Relaxed structures from a DFT study of these cases:
- solid Sn(C5H10NO2)4 (C5H10NO2 has SMILES CCN(CC)C(=O)[O-]); molecular crystal, 2 formula units per primitive cell
- gaseous Sn(C5H10NO2)4 (C5H10NO2 has SMILES CCN(CC)C(=O)[O-]); 2 formula units per primitive cell

They can include metastable forms, forms that only their symmetry keeps from distorting, and reference structures, such as a clean host or a free molecule. Many lattices were held, and may come from another functional.

The crystal (Sn(C5H10NO2)4), relaxed in rev-vdW-DF2 with the lattice free:
{"group": "C2/c", "cell": {"a": 13.965, "b": 11.928, "c": 16.659, "beta": 109.12}, "sites": [["C", "8f", 0.0317, 0.3209, 0.9253], ["C", "8f", 0.0415, 0.3023, 0.4015], ["C", "8f", 0.0661, 0.3297, 0.5531], ["C", "8f", 0.0858, 0.1396, 0.4941], ["C", "8f", 0.1353, 0.0582, 0.8155], ["C", "8f", 0.1479, 0.0606, 0.7278], ["C", "8f", 0.1776, 0.4702, 0.2681], ["C", "8f", 0.1956, 0.1752, 0.1247], ["C", "8f", 0.1984, 0.1136, 0.515], ["C", "8f", 0.2126, 0.1333, 0.2148], ["H", "8f", 0.0238, 0.3642, 0.8653], ["H", "8f", 0.0408, 0.0942, 0.4367], ["H", "8f", 0.0514, 0.2325, 0.9191], ["H", "8f", 0.0588, 0.1132, 0.5465], ["H", "8f", 0.0768, 0.1187, 0.8179], ["H", "8f", 0.0776, 0.0317, 0.6791], ["H", "8f", 0.0799, 0.417, 0.5387], ["H", "8f", 0.095, 0.3596, 0.9757], ["H", "8f", 0.1128, 0.026, 0.33], ["H", "8f", 0.1317, 0.131, 0.0786], ["H", "8f", 0.1318, 0.3023, 0.6073], ["H", "8f", 0.1462, 0.1516, 0.2342], ["H", "8f", 0.1638, 0.1462, 0.7112], ["H", "8f", 0.1772, 0.2652, 0.121], ["H", "8f", 0.2069, 0.0818, 0.8648], ["H", "8f", 0.2125, 0.0231, 0.5261], ["H", "8f", 0.222, 0.3238, 0.7403], ["H", "8f", 0.2243, 0.1387, 0.4619], ["H", "8f", 0.2361, 0.3372, 0.8935], ["H", "8f", 0.2444, 0.1581, 0.5728], ["N", "8f", 0.0638, 0.2596, 0.48], ["N", "8f", 0.2303, 0.0119, 0.2232], ["O", "8f", 0.0269, 0.4095, 0.3869], ["O", "8f", 0.0339, 0.2384, 0.3368], ["O", "8f", 0.1026, 0.465, 0.7659], ["O", "8f", 0.1601, 0.3625, 0.262], ["Sn", "4e", 0, 0.3872, 0.25]]}

A free molecule (20 C, 40 H, 4 N, 8 O and 1 Sn atoms), relaxed in rev-vdW-DF2:
73
pbc="F F F"
H 4.412 4.59 0.065
H 2.69 4.152 0.234
H 3.28 4.903 -1.275
H 3.198 1.572 -5.095
H 2.757 0.406 -3.818
H 4.325 1.259 -3.75
H 1.764 -2.028 5.772
H 0.699 -3.252 5.036
H 1.797 -2.29 4.007
H -4.133 -1.96 4.211
H -3.419 -0.68 3.193
H -3.064 -0.736 4.943
H -2.973 2.321 2.849
H -4.64 2.714 2.339
H -3.635 3.954 3.132
H -3.229 2.658 -2.654
H -3.992 4.098 -1.923
H -5.001 2.859 -2.712
H 3.634 -2.047 -2.224
H 3.378 -3.237 -3.532
H 4.57 -3.566 -2.248
H -1.259 -4.519 -1.588
H 0.013 -5.749 -1.838
H -1.175 -5.421 -3.126
H 4.69 2.827 -1.708
H 4.059 2.11 -0.207
H 3.069 3.452 -3.427
H 1.534 2.557 -3.479
H 0.53 -0.206 4.544
H -0.576 -1.12 5.596
H -1.847 -2.945 4.582
H -2.205 -2.836 2.844
H -3.688 4.366 0.65
H -2.047 3.928 1.175
H -5.118 2.582 -0.214
H -4.319 1.179 -0.962
H 2.465 -4.873 -1.805
H 2.718 -3.649 -0.54
H 1.004 -4.289 -3.675
H -0.27 -3.083 -3.376
O 0.759 1.007 -1.795
O 1.835 1.277 0.129
O -1.263 -1.216 1.32
O 0.573 -0.278 2.146
O -0.981 1.792 0.801
O -1.986 0.641 -0.81
O 1.484 -1.583 -0.325
O -0.421 -1.64 -1.465
N 2.691 2.256 -1.77
N -0.799 -1.471 3.558
N -3.064 2.463 0.094
N 1.172 -3.248 -1.882
C 3.534 4.197 -0.469
C 3.262 1.363 -4.016
C 1.144 -2.256 4.891
C -3.232 -1.35 4.045
C -3.615 3.108 2.428
C -4.104 3.016 -2.093
C 3.585 -3.121 -2.456
C -0.574 -4.957 -2.329
C 3.824 2.804 -1.025
C 2.597 2.479 -3.212
C 0.067 -1.19 4.703
C -2.026 -2.242 3.752
C -3.074 3.552 1.07
C -4.224 2.257 -0.773
C 2.503 -3.789 -1.609
C 0.333 -3.872 -2.905
C 1.761 1.513 -1.134
C -0.486 -0.984 2.339
C -2.009 1.625 0.019
C 0.734 -2.154 -1.225
Sn 0 0 0

A free molecule (20 C, 40 H, 4 N, 8 O and 1 Sn atoms), relaxed in rev-vdW-DF2:
73
pbc="F F F"
H -4.406 -2.953 3.249
H -3.523 -1.471 2.789
H -3.199 -2.256 4.361
H 1.417 -4.333 4.439
H 1.445 -3.876 2.714
H 0.225 -5.034 3.315
H 4.929 3.628 1.741
H 3.867 4.58 0.671
H 3.164 3.364 1.775
H 2.867 1.544 -3.428
H 4.524 2.109 -3.071
H 3.474 3.056 -4.157
H 3.404 -1.356 -2.989
H 3.024 -1.883 -4.653
H 4.162 -2.827 -3.657
H -1.75 -3.322 -3.222
H -0.627 -4.483 -3.987
H -1.75 -3.533 -4.994
H -2.859 3.834 -1.267
H -3.465 4.937 0.001
H -4.596 4.238 -1.186
H -2.747 1.283 3.628
H -4.349 2.03 3.363
H -3.23 2.724 4.565
H -2.269 -4.273 3.112
H -2.587 -3.442 1.573
H -0.795 -3.167 4.715
H 0.427 -2.045 4.073
H 4.287 1.521 0.517
H 5.026 2.697 -0.594
H 3.53 4.133 -1.884
H 1.901 3.518 -2.241
H 1.92 -3.97 -3.694
H 2.298 -3.392 -2.056
H 0.554 -2.53 -5.117
H -0.573 -1.41 -4.317
H -4.785 3 0.996
H -4.14 1.934 -0.273
H -3.181 4.11 2.466
H -1.612 3.316 2.724
O -1.423 -1.483 0.772
O 0.502 -1.176 1.836
O 0.907 1.54 -1.275
O 1.967 0.902 0.569
O 1.298 -1.474 -0.981
O -0.589 -0.86 -1.98
O -0.782 1.417 1.484
O -1.881 1.135 -0.425
N -1.029 -2.653 2.713
N 2.975 2.437 -0.818
N 0.818 -2.324 -3.065
N -2.765 2.54 1.169
C -3.433 -2.441 3.301
C 0.788 -4.12 3.561
C 4.02 3.587 1.121
C 3.487 2.435 -3.248
C 3.235 -2.233 -3.631
C -1.11 -3.499 -4.099
C -3.697 4.033 -0.583
C -3.289 2.239 3.578
C -2.347 -3.283 2.633
C -0.152 -2.951 3.846
C 4.152 2.507 0.05
C 2.941 3.217 -2.054
C 2.078 -3.067 -3.082
C -0.074 -2.384 -4.223
C -3.926 2.829 0.327
C -2.672 3.133 2.503
C -0.639 -1.768 1.773
C 1.949 1.623 -0.497
C 0.499 -1.549 -2.007
C -1.808 1.695 0.732
Sn 0 0 0
